Relaxed structures from a DFT study of interstitial H at the coincidence interface of C54 TiSi2(001) with Ti-terminated TiN(111)

They can include metastable forms and reference structures, such as a clean host or a free molecule. Learned potentials proposed many of the starting structures, and made any amorphous part.

A periodic cell (HN57Si84Ti118), relaxed in r2SCAN with the first 59 atoms held:
260
Lattice="11.873 4.1324 0 2.3153 12.3972 0 -0.4881 -0.3071 22.7451" pbc="T T T"
N 1.489 0.721 18.71
N 5.993 2.881 18.668
N 3.136 3.07 18.7
N 7.623 5.269 18.695
N 4.684 5.479 18.718
N 9.222 7.666 18.739
N 3.45 8.088 18.72
N 10.833 10.036 18.676
N 7.937 10.29 18.726
N 2.166 10.709 18.737
N 12.441 12.46 18.709
N 9.554 12.662 18.678
N 6.671 12.865 18.701
N 11.152 15.067 18.676
N 10.489 5.062 18.759
N 1.853 5.725 18.753
N 12.097 7.457 18.769
N 6.315 7.886 18.763
N 5.061 10.464 18.775
Ti 6.109 4.567 19.762
Ti 10.93 11.698 19.77
Ti 0.026 -0.016 19.913
Ti 4.564 2.109 19.883
Ti 1.655 2.391 19.912
Ti 8.968 4.285 19.94
Ti 7.717 6.919 19.888
Ti 4.81 7.104 19.927
Ti 12.232 9.164 19.925
Ti 9.324 9.356 19.869
Ti 3.497 9.743 19.923
Ti 8.077 11.992 19.931
Ti 5.141 12.143 19.874
Ti 12.467 14.15 19.894
Ti 9.672 14.332 19.906
Ti 3.227 4.673 19.955
Ti 10.572 6.721 20.025
Ti 1.941 7.447 19.95
Ti 6.492 9.552 20.028
Si 1.203 1.204 22.134
Si 3.486 2.709 22.093
Si 8.522 5.519 22.101
Si 6.182 6.657 22.086
Si 1.659 9.376 22.079
Si 10.833 9.557 22.088
Si 8.543 10.79 22.101
Si 3.856 11.013 22.117
Si 8.488 13.602 22.071
Si 10.798 15.091 22.109
Si 3.765 5.577 22.229
Si 1.316 6.602 22.236
Ti 6.071 3.892 22.257
Ti 1.279 3.96 22.319
Ti 10.782 3.991 22.339
Ti 3.899 8.213 22.34
Ti 8.494 8.15 22.325
Ti 6.212 12.269 22.303
Ti 10.915 12.4 22.256
Si 10.831 6.714 22.496
Si 6.184 9.599 22.482
Ti 5.417 2.253 1.523
Ti 12.553 14.647 1.532
Si 3.074 3.664 1.628
Si 7.856 3.652 1.591
Si 5.362 4.996 1.604
Ti 7.798 6.376 1.618
Si 3.03 9.101 1.637
Ti 10.178 10.512 1.599
Si 3.06 11.89 1.624
Si 7.841 11.865 1.647
Si 12.603 11.91 1.597
Si 5.346 13.264 1.594
Si 10.11 13.256 1.578
Ti 0.704 2.221 1.717
Si 10.125 5.022 1.689
Ti 3.044 6.38 1.681
Si 5.476 7.762 1.704
Si 10.168 7.768 1.722
Si 7.801 9.109 1.712
Si 12.496 9.117 1.679
Ti 5.388 10.535 1.7
Si 5.481 3.626 3.738
Si 10.208 11.928 3.733
Si 7.719 13.271 3.724
Si 12.48 13.275 3.738
Ti 10.137 14.648 3.748
Si 0.646 0.824 3.819
Ti 3.056 2.248 3.753
Si 0.713 3.645 3.794
Si 10.235 3.628 3.772
Si 3.024 4.984 3.786
Si 7.763 4.965 3.784
Ti 5.43 6.351 3.794
Ti 10.181 6.368 3.833
Si 7.832 7.745 3.808
Si 3.074 7.77 3.79
Si 5.391 9.117 3.801
Si 10.144 9.146 3.783
Ti 3.026 10.514 3.782
Ti 7.793 10.52 3.794
Ti 12.545 10.537 3.767
Si 5.435 11.936 3.793
Si 4.311 1.603 5.87
Si 1.835 2.888 5.895
Si 6.594 2.933 5.916
Ti 4.246 4.311 5.908
Ti 9.007 4.308 5.939
Si 1.881 5.707 5.886
Si 6.664 5.682 5.948
Si 4.198 7.055 5.897
Ti 6.6 8.421 5.918
Ti 11.351 8.436 5.89
Ti 1.843 8.475 5.893
Si 4.248 9.842 5.902
Si 9.003 9.811 5.894
Si 6.559 11.182 5.892
Si 11.311 11.212 5.876
Ti 4.215 12.577 5.937
Ti 8.965 12.591 5.85
Si 11.382 13.991 5.903
Si 11.423 5.686 5.963
Si 8.937 7.029 5.951
Si 13.664 15.332 5.951
Si 8.963 11.19 7.95
Ti 1.884 4.289 7.989
Si 1.796 7.063 7.983
Si 11.303 7.091 8.04
Ti 4.227 8.446 8.006
Si 6.644 9.84 8.006
Si 11.362 9.843 7.969
Ti 6.572 12.603 7.974
Si 9.023 13.936 7.996
Si 1.929 1.558 8.096
Si 4.213 2.937 8.069
Si 4.239 5.726 8.054
Si 9.031 5.701 8.107
Si 6.541 7.05 8.086
Ti 8.964 8.449 8.082
Si 1.911 9.83 8.084
Si 4.2 11.162 8.063
Ti 11.344 12.578 8.07
Si 11.289 15.303 8.098
Ti 6.593 4.311 8.156
Ti 11.411 4.308 8.165
Si 7.829 11.927 9.94
Si 12.485 9.027 9.959
Ti 0.574 2.24 10.133
Ti 5.567 2.253 10.097
Ti 2.881 6.311 10.098
Ti 10.171 10.492 10.069
Ti 5.507 10.559 10.119
Ti 7.723 6.238 10.175
Si 5.469 7.912 10.192
Si 3.039 8.949 10.21
Ti 12.598 14.774 10.177
Si 2.929 3.51 10.32
Si 7.862 3.558 10.327
Si 10.055 7.805 10.307
Si 3.302 11.818 10.342
Si 12.491 12.04 10.346
Si 10.137 13.124 10.343
Si 5.593 13.314 10.301
Si 5.12 5.143 10.358
Si 10.162 5.056 10.362
Si 7.828 9.1 10.351
H 10.758 10.123 11.738
Ti 12.205 9.1 12.432
Ti 8.083 11.946 12.415
Ti 4.448 2.149 12.523
Ti 8.99 4.327 12.53
Ti 6.195 4.514 12.541
Ti 3.294 4.788 12.514
Ti 10.587 6.672 12.502
Ti 4.849 7.085 12.485
Ti 1.981 7.426 12.511
Ti 6.431 9.502 12.514
Ti 3.561 9.858 12.485
Ti 5.133 12.14 12.524
Ti 9.692 14.374 12.497
Ti -0.089 0.025 12.553
Ti 1.647 2.388 12.564
Ti 9.328 9.295 12.58
Ti 10.951 11.759 12.565
Ti 7.739 6.969 12.658
Ti 12.551 14.091 12.671
N 2.985 1.411 13.726
N 0.119 1.664 13.736
N 4.626 3.82 13.699
N 1.741 4.061 13.675
N 6.225 6.205 13.723
N 3.342 6.443 13.717
N 10.732 8.373 13.713
N 4.937 8.805 13.682
N 2.105 9.052 13.718
N 12.351 10.776 13.683
N 9.44 10.996 13.702
N 6.565 11.205 13.669
N 3.652 11.461 13.736
N 8.174 13.602 13.68
N 7.511 3.597 13.759
N 9.11 6 13.754
N 7.818 8.622 13.766
N 11.04 13.408 13.751
N 12.67 15.781 13.766
Ti 5.98 2.874 14.917
Ti 3.107 3.095 14.939
Ti 4.733 5.487 14.935
Ti 1.845 5.703 14.913
Ti 12.101 7.454 14.932
Ti 3.452 8.108 14.935
Ti 10.847 10.058 14.924
Ti 7.936 10.277 14.934
Ti 5.065 10.484 14.924
Ti 9.557 12.665 14.919
Ti 6.673 12.869 14.911
Ti 1.49 0.705 14.95
Ti 10.479 5.061 14.965
Ti 7.602 5.273 14.961
Ti 9.225 7.68 14.974
Ti 6.326 7.884 14.962
Ti 2.199 10.707 14.967
Ti 12.459 12.443 14.952
Ti 11.173 15.058 14.969
N -0.009 -0.011 16.239
N 4.484 2.144 16.198
N 1.606 2.38 16.223
N 8.992 4.339 16.231
N 6.096 4.546 16.206
N 3.216 4.767 16.207
N 10.611 6.724 16.234
N 7.723 6.945 16.235
N 4.831 7.158 16.222
N 1.961 7.373 16.215
N 12.22 9.116 16.21
N 9.331 9.331 16.219
N 6.443 9.545 16.229
N 3.576 9.763 16.23
N 10.941 11.719 16.202
N 8.051 11.938 16.204
N 5.185 12.15 16.215
N 12.568 14.118 16.23
N 9.671 14.325 16.206
Ti 2.984 1.427 17.488
Ti 0.115 1.66 17.528
Ti 7.489 3.608 17.466
Ti 4.592 3.825 17.469
Ti 1.724 4.047 17.512
Ti 9.105 5.998 17.521
Ti 6.207 6.22 17.487
Ti 3.339 6.425 17.503
Ti 10.726 8.387 17.508
Ti 7.817 8.602 17.526
Ti 4.951 8.83 17.531
Ti 2.059 9.041 17.501
Ti 12.336 10.779 17.475
Ti 9.438 10.982 17.463
Ti 6.561 11.205 17.51
Ti 3.684 11.435 17.497
Ti 11.061 13.392 17.474
Ti 8.184 13.602 17.471
Ti 12.685 15.79 17.52

A periodic cell (HN57Si84Ti118), relaxed in r2SCAN with the first 59 atoms held:
260
Lattice="11.873 4.1324 0 2.3153 12.3972 0 -0.4881 -0.3071 22.7451" pbc="T T T"
N 1.489 0.721 18.71
N 5.993 2.881 18.668
N 3.136 3.07 18.7
N 7.623 5.269 18.695
N 4.684 5.479 18.718
N 9.222 7.666 18.739
N 3.45 8.088 18.72
N 10.833 10.036 18.676
N 7.937 10.29 18.726
N 2.166 10.709 18.737
N 12.441 12.46 18.709
N 9.554 12.662 18.678
N 6.671 12.865 18.701
N 11.152 15.067 18.676
N 10.489 5.062 18.759
N 1.853 5.725 18.753
N 12.097 7.457 18.769
N 6.315 7.886 18.763
N 5.061 10.464 18.775
Ti 6.109 4.567 19.762
Ti 10.93 11.698 19.77
Ti 0.026 -0.016 19.913
Ti 4.564 2.109 19.883
Ti 1.655 2.391 19.912
Ti 8.968 4.285 19.94
Ti 7.717 6.919 19.888
Ti 4.81 7.104 19.927
Ti 12.232 9.164 19.925
Ti 9.324 9.356 19.869
Ti 3.497 9.743 19.923
Ti 8.077 11.992 19.931
Ti 5.141 12.143 19.874
Ti 12.467 14.15 19.894
Ti 9.672 14.332 19.906
Ti 3.227 4.673 19.955
Ti 10.572 6.721 20.025
Ti 1.941 7.447 19.95
Ti 6.492 9.552 20.028
Si 1.203 1.204 22.134
Si 3.486 2.709 22.093
Si 8.522 5.519 22.101
Si 6.182 6.657 22.086
Si 1.659 9.376 22.079
Si 10.833 9.557 22.088
Si 8.543 10.79 22.101
Si 3.856 11.013 22.117
Si 8.488 13.602 22.071
Si 10.798 15.091 22.109
Si 3.765 5.577 22.229
Si 1.316 6.602 22.236
Ti 6.071 3.892 22.257
Ti 1.279 3.96 22.319
Ti 10.782 3.991 22.339
Ti 3.899 8.213 22.34
Ti 8.494 8.15 22.325
Ti 6.212 12.269 22.303
Ti 10.915 12.4 22.256
Si 10.831 6.714 22.496
Si 6.184 9.599 22.482
Ti 5.416 2.253 1.523
Ti 12.551 14.648 1.532
Si 3.073 3.665 1.628
Si 7.854 3.653 1.592
Si 5.361 4.996 1.603
Ti 7.797 6.377 1.618
Si 3.029 9.101 1.637
Ti 10.176 10.513 1.599
Si 3.059 11.89 1.625
Si 7.839 11.864 1.648
Si 12.602 11.911 1.597
Si 5.345 13.265 1.594
Si 10.108 13.257 1.577
Ti 0.703 2.222 1.718
Si 10.123 5.023 1.689
Ti 3.042 6.381 1.681
Si 5.474 7.762 1.704
Si 10.167 7.769 1.723
Si 7.8 9.11 1.712
Si 12.493 9.117 1.679
Ti 5.387 10.535 1.7
Si 5.475 3.626 3.738
Si 10.199 11.931 3.731
Si 7.715 13.271 3.725
Si 12.475 13.277 3.738
Ti 10.132 14.649 3.748
Si 0.641 0.826 3.82
Ti 3.05 2.25 3.753
Si 0.708 3.645 3.794
Si 10.23 3.63 3.772
Si 3.018 4.986 3.785
Si 7.758 4.966 3.784
Ti 5.424 6.351 3.794
Ti 10.175 6.369 3.832
Si 7.827 7.746 3.809
Si 3.069 7.771 3.79
Si 5.386 9.118 3.802
Si 10.138 9.147 3.784
Ti 3.02 10.515 3.783
Ti 7.788 10.521 3.795
Ti 12.54 10.538 3.766
Si 5.431 11.937 3.794
Si 4.305 1.603 5.868
Si 1.829 2.892 5.899
Si 6.589 2.936 5.916
Ti 4.239 4.313 5.907
Ti 9.001 4.311 5.94
Si 1.873 5.707 5.886
Si 6.658 5.683 5.948
Si 4.191 7.057 5.898
Ti 6.595 8.422 5.919
Ti 11.343 8.439 5.889
Ti 1.837 8.479 5.893
Si 4.243 9.843 5.904
Si 8.995 9.813 5.9
Si 6.553 11.182 5.893
Si 11.307 11.225 5.866
Ti 4.21 12.579 5.937
Ti 8.959 12.592 5.854
Si 11.376 13.997 5.902
Si 11.419 5.689 5.961
Si 8.932 7.03 5.951
Si 13.659 15.334 5.953
Si 11.32 9.871 7.95
Ti 1.877 4.294 7.996
Si 4.234 5.727 8.049
Si 1.776 7.068 7.977
Si 11.294 7.095 8.037
Ti 4.216 8.447 8.009
Si 6.637 9.842 8.008
Si 8.962 11.189 7.964
Ti 6.564 12.604 7.972
Si 9.013 13.941 7.997
Si 1.925 1.56 8.098
Si 4.21 2.935 8.062
Si 9.024 5.703 8.11
Si 6.53 7.048 8.085
Ti 8.95 8.444 8.085
Si 1.904 9.832 8.09
Si 4.189 11.164 8.062
Ti 11.332 12.587 8.066
Si 11.278 15.31 8.098
Ti 6.583 4.315 8.159
Ti 11.404 4.313 8.166
Si 12.358 9.003 9.902
Si 7.817 11.927 9.941
Ti 0.57 2.254 10.134
Ti 5.555 2.257 10.095
Ti 2.839 6.284 10.074
Ti 10.162 10.501 10.108
Ti 5.491 10.556 10.119
Ti 7.721 6.251 10.177
Si 5.469 7.916 10.193
Si 3.024 8.926 10.222
Ti 12.58 14.778 10.179
Si 2.961 3.466 10.32
Si 7.848 3.566 10.327
Si 10.06 7.846 10.338
Si 7.818 9.104 10.348
Si 3.293 11.826 10.341
Si 10.112 13.125 10.34
Si 5.584 13.301 10.299
Si 10.163 5.062 10.363
Si 5.108 5.169 10.362
Si 12.462 12.048 10.354
H 1.967 5.755 11.644
Ti 12.178 9.112 12.404
Ti 8.095 11.944 12.412
Ti 4.446 2.15 12.524
Ti 8.99 4.327 12.528
Ti 6.194 4.514 12.539
Ti 3.305 4.779 12.52
Ti 10.589 6.672 12.507
Ti 4.859 7.089 12.488
Ti 1.986 7.434 12.519
Ti 6.431 9.5 12.515
Ti 3.563 9.854 12.488
Ti 5.136 12.137 12.527
Ti 9.695 14.378 12.496
Ti -0.089 0.024 12.555
Ti 1.647 2.385 12.57
Ti 9.343 9.307 12.568
Ti 10.951 11.741 12.551
Ti 7.738 6.967 12.664
Ti 12.558 14.09 12.671
N 2.987 1.411 13.727
N 0.118 1.663 13.738
N 4.638 3.811 13.708
N 1.731 4.064 13.669
N 6.227 6.202 13.727
N 3.345 6.441 13.719
N 10.729 8.373 13.708
N 4.94 8.806 13.687
N 2.108 9.063 13.729
N 12.35 10.775 13.68
N 9.442 10.997 13.697
N 6.569 11.206 13.667
N 3.654 11.461 13.737
N 11.042 13.393 13.74
N 8.176 13.601 13.678
N 7.513 3.596 13.758
N 9.111 5.999 13.757
N 7.832 8.627 13.76
N 12.671 15.78 13.767
Ti 5.983 2.871 14.916
Ti 3.108 3.093 14.941
Ti 4.736 5.489 14.937
Ti 1.839 5.699 14.916
Ti 12.101 7.454 14.931
Ti 3.456 8.108 14.94
Ti 10.845 10.06 14.913
Ti 7.939 10.276 14.93
Ti 5.067 10.484 14.926
Ti 9.561 12.663 14.915
Ti 6.676 12.868 14.909
Ti 1.492 0.706 14.951
Ti 10.48 5.06 14.965
Ti 7.605 5.27 14.961
Ti 9.226 7.681 14.974
Ti 6.33 7.885 14.966
Ti 2.201 10.707 14.968
Ti 12.459 12.443 14.951
Ti 11.176 15.056 14.969
N -0.008 -0.011 16.241
N 4.485 2.143 16.197
N 1.607 2.381 16.223
N 8.993 4.338 16.231
N 6.098 4.545 16.207
N 3.216 4.767 16.207
N 10.612 6.724 16.234
N 7.724 6.945 16.235
N 4.831 7.157 16.223
N 1.962 7.373 16.215
N 12.22 9.117 16.209
N 9.333 9.331 16.218
N 6.446 9.545 16.229
N 3.577 9.764 16.232
N 10.943 11.718 16.2
N 8.053 11.938 16.203
N 5.186 12.15 16.215
N 12.569 14.117 16.229
N 9.673 14.323 16.206
Ti 2.984 1.427 17.488
Ti 0.116 1.661 17.527
Ti 7.49 3.607 17.467
Ti 4.592 3.825 17.469
Ti 1.725 4.047 17.513
Ti 9.105 5.998 17.521
Ti 6.207 6.22 17.487
Ti 3.339 6.424 17.503
Ti 10.727 8.387 17.506
Ti 7.818 8.603 17.526
Ti 4.952 8.829 17.53
Ti 2.059 9.042 17.501
Ti 12.336 10.779 17.474
Ti 9.439 10.982 17.462
Ti 6.561 11.204 17.51
Ti 3.685 11.435 17.499
Ti 11.061 13.391 17.473
Ti 8.184 13.602 17.471
Ti 12.685 15.79 17.52

A periodic cell (HN57Si84Ti118), relaxed in r2SCAN with the first 59 atoms held:
260
Lattice="11.873 4.1324 0 2.3153 12.3972 0 -0.4881 -0.3071 22.7451" pbc="T T T"
N 1.489 0.721 18.71
N 5.993 2.881 18.668
N 3.136 3.07 18.7
N 7.623 5.269 18.695
N 4.684 5.479 18.718
N 9.222 7.666 18.739
N 3.45 8.088 18.72
N 10.833 10.036 18.676
N 7.937 10.29 18.726
N 2.166 10.709 18.737
N 12.441 12.46 18.709
N 9.554 12.662 18.678
N 6.671 12.865 18.701
N 11.152 15.067 18.676
N 10.489 5.062 18.759
N 1.853 5.725 18.753
N 12.097 7.457 18.769
N 6.315 7.886 18.763
N 5.061 10.464 18.775
Ti 6.109 4.567 19.762
Ti 10.93 11.698 19.77
Ti 0.026 -0.016 19.913
Ti 4.564 2.109 19.883
Ti 1.655 2.391 19.912
Ti 8.968 4.285 19.94
Ti 7.717 6.919 19.888
Ti 4.81 7.104 19.927
Ti 12.232 9.164 19.925
Ti 9.324 9.356 19.869
Ti 3.497 9.743 19.923
Ti 8.077 11.992 19.931
Ti 5.141 12.143 19.874
Ti 12.467 14.15 19.894
Ti 9.672 14.332 19.906
Ti 3.227 4.673 19.955
Ti 10.572 6.721 20.025
Ti 1.941 7.447 19.95
Ti 6.492 9.552 20.028
Si 1.203 1.204 22.134
Si 3.486 2.709 22.093
Si 8.522 5.519 22.101
Si 6.182 6.657 22.086
Si 1.659 9.376 22.079
Si 10.833 9.557 22.088
Si 8.543 10.79 22.101
Si 3.856 11.013 22.117
Si 8.488 13.602 22.071
Si 10.798 15.091 22.109
Si 3.765 5.577 22.229
Si 1.316 6.602 22.236
Ti 6.071 3.892 22.257
Ti 1.279 3.96 22.319
Ti 10.782 3.991 22.339
Ti 3.899 8.213 22.34
Ti 8.494 8.15 22.325
Ti 6.212 12.269 22.303
Ti 10.915 12.4 22.256
Si 10.831 6.714 22.496
Si 6.184 9.599 22.482
Ti 5.416 2.254 1.524
Ti 12.551 14.649 1.533
Si 3.073 3.666 1.628
Si 7.854 3.654 1.592
Si 5.361 4.997 1.604
Ti 7.797 6.378 1.618
Si 3.028 9.102 1.637
Ti 10.176 10.514 1.599
Si 3.059 11.892 1.625
Si 7.84 11.866 1.648
Si 12.602 11.911 1.598
Si 5.345 13.266 1.593
Si 10.108 13.258 1.577
Ti 0.703 2.223 1.717
Si 10.124 5.024 1.688
Ti 3.042 6.381 1.682
Si 5.474 7.763 1.705
Si 10.167 7.77 1.722
Si 7.8 9.111 1.712
Si 12.494 9.119 1.679
Ti 5.387 10.536 1.7
Si 5.475 3.627 3.738
Si 10.2 11.931 3.734
Si 7.715 13.272 3.725
Si 12.474 13.277 3.739
Ti 10.131 14.651 3.748
Si 0.64 0.827 3.819
Ti 3.051 2.251 3.752
Si 0.707 3.646 3.793
Si 10.229 3.631 3.772
Si 3.016 4.988 3.787
Si 7.757 4.968 3.784
Ti 5.423 6.353 3.795
Ti 10.174 6.371 3.832
Si 7.825 7.748 3.808
Si 3.068 7.773 3.791
Si 5.384 9.119 3.801
Si 10.136 9.149 3.783
Ti 3.02 10.516 3.782
Ti 7.786 10.523 3.794
Ti 12.539 10.539 3.769
Si 5.43 11.938 3.792
Si 4.305 1.606 5.868
Si 1.829 2.894 5.894
Si 6.589 2.936 5.917
Ti 4.239 4.314 5.907
Ti 9.001 4.313 5.94
Si 1.871 5.708 5.891
Si 6.657 5.686 5.948
Si 8.929 7.032 5.949
Si 4.188 7.058 5.899
Ti 6.593 8.425 5.919
Ti 11.342 8.442 5.885
Ti 1.835 8.478 5.896
Si 4.242 9.845 5.903
Si 8.994 9.817 5.898
Si 6.552 11.186 5.893
Si 11.305 11.222 5.875
Ti 4.208 12.579 5.934
Ti 8.958 12.594 5.855
Si 11.375 13.998 5.904
Si 11.417 5.693 5.962
Si 13.657 15.336 5.95
Ti 1.87 4.289 7.996
Si 1.782 7.065 7.989
Si 11.281 7.099 8.03
Ti 4.212 8.451 8.008
Si 6.632 9.846 8.007
Si 11.307 9.856 7.96
Si 8.962 11.193 7.965
Ti 6.56 12.609 7.973
Si 9.013 13.94 8
Si 1.923 1.563 8.09
Si 4.208 2.938 8.065
Si 4.231 5.725 8.052
Si 9.027 5.707 8.11
Si 6.529 7.057 8.088
Ti 8.945 8.451 8.08
Si 1.898 9.836 8.086
Si 4.186 11.168 8.062
Ti 11.335 12.588 8.069
Si 11.281 15.31 8.098
Ti 6.589 4.317 8.157
Ti 11.404 4.315 8.162
Si 12.456 9.161 9.926
Si 7.818 11.938 9.941
Ti 0.571 2.297 10.105
Ti 5.557 2.265 10.098
Ti 2.888 6.317 10.099
Ti 10.15 10.5 10.111
Ti 5.493 10.567 10.118
Ti 7.71 6.244 10.175
Si 5.444 7.918 10.191
Si 3.009 8.955 10.209
Ti 12.573 14.761 10.181
Si 2.964 3.512 10.314
Si 7.852 3.566 10.329
Si 10.004 7.842 10.322
Si 7.805 9.116 10.346
Si 3.28 11.823 10.341
Si 12.471 11.974 10.344
Si 10.126 13.129 10.338
Si 5.582 13.318 10.303
Si 10.176 5.056 10.361
Si 5.123 5.151 10.359
H 12.155 7.337 11.689
Ti 12.19 9.128 12.416
Ti 8.094 11.941 12.411
Ti 4.448 2.148 12.526
Ti 8.994 4.328 12.529
Ti 6.199 4.514 12.543
Ti 3.299 4.788 12.516
Ti 10.581 6.67 12.506
Ti 4.854 7.081 12.486
Ti 1.983 7.425 12.511
Ti 6.429 9.499 12.513
Ti 3.561 9.855 12.483
Ti 10.948 11.743 12.547
Ti 5.135 12.137 12.526
Ti 9.697 14.377 12.494
Ti -0.088 0.019 12.56
Ti 1.66 2.38 12.573
Ti 9.342 9.306 12.571
Ti 7.744 6.966 12.659
Ti 12.558 14.096 12.679
N 3.001 1.399 13.736
N 0.119 1.663 13.742
N 4.627 3.819 13.7
N 1.733 4.067 13.669
N 6.229 6.203 13.726
N 3.344 6.443 13.716
N 10.732 8.376 13.711
N 4.939 8.803 13.682
N 2.109 9.051 13.721
N 12.352 10.782 13.678
N 9.443 10.997 13.698
N 6.569 11.204 13.667
N 3.656 11.458 13.739
N 11.042 13.393 13.742
N 8.177 13.599 13.677
N 7.513 3.595 13.759
N 9.106 5.997 13.76
N 7.831 8.626 13.757
N 12.671 15.781 13.77
Ti 5.981 2.872 14.917
Ti 3.108 3.094 14.939
Ti 4.734 5.487 14.935
Ti 1.846 5.702 14.913
Ti 12.103 7.459 14.938
Ti 3.455 8.105 14.935
Ti 10.847 10.063 14.912
Ti 7.939 10.274 14.93
Ti 5.068 10.482 14.925
Ti 12.459 12.442 14.95
Ti 9.561 12.664 14.915
Ti 6.679 12.865 14.91
Ti 1.493 0.703 14.953
Ti 10.478 5.056 14.971
Ti 7.604 5.27 14.96
Ti 9.225 7.682 14.975
Ti 6.33 7.884 14.962
Ti 2.201 10.704 14.971
Ti 11.175 15.055 14.971
N -0.007 -0.011 16.24
N 4.485 2.143 16.197
N 1.607 2.379 16.223
N 8.992 4.338 16.232
N 6.097 4.545 16.207
N 3.217 4.766 16.206
N 10.611 6.724 16.235
N 7.725 6.945 16.234
N 4.832 7.157 16.223
N 1.962 7.373 16.214
N 12.221 9.118 16.21
N 9.333 9.33 16.217
N 6.446 9.544 16.228
N 3.578 9.762 16.232
N 10.942 11.718 16.201
N 8.054 11.937 16.204
N 5.187 12.149 16.215
N 12.568 14.118 16.23
N 9.672 14.323 16.206
Ti 2.985 1.427 17.487
Ti 0.116 1.661 17.529
Ti 7.49 3.607 17.466
Ti 4.592 3.825 17.469
Ti 1.725 4.047 17.513
Ti 9.105 5.999 17.522
Ti 6.207 6.22 17.487
Ti 3.34 6.424 17.503
Ti 10.727 8.387 17.508
Ti 7.817 8.603 17.526
Ti 4.952 8.83 17.53
Ti 2.059 9.041 17.502
Ti 12.336 10.778 17.473
Ti 9.439 10.982 17.461
Ti 6.561 11.204 17.51
Ti 3.684 11.435 17.498
Ti 11.061 13.391 17.474
Ti 8.185 13.602 17.472
Ti 12.686 15.79 17.52
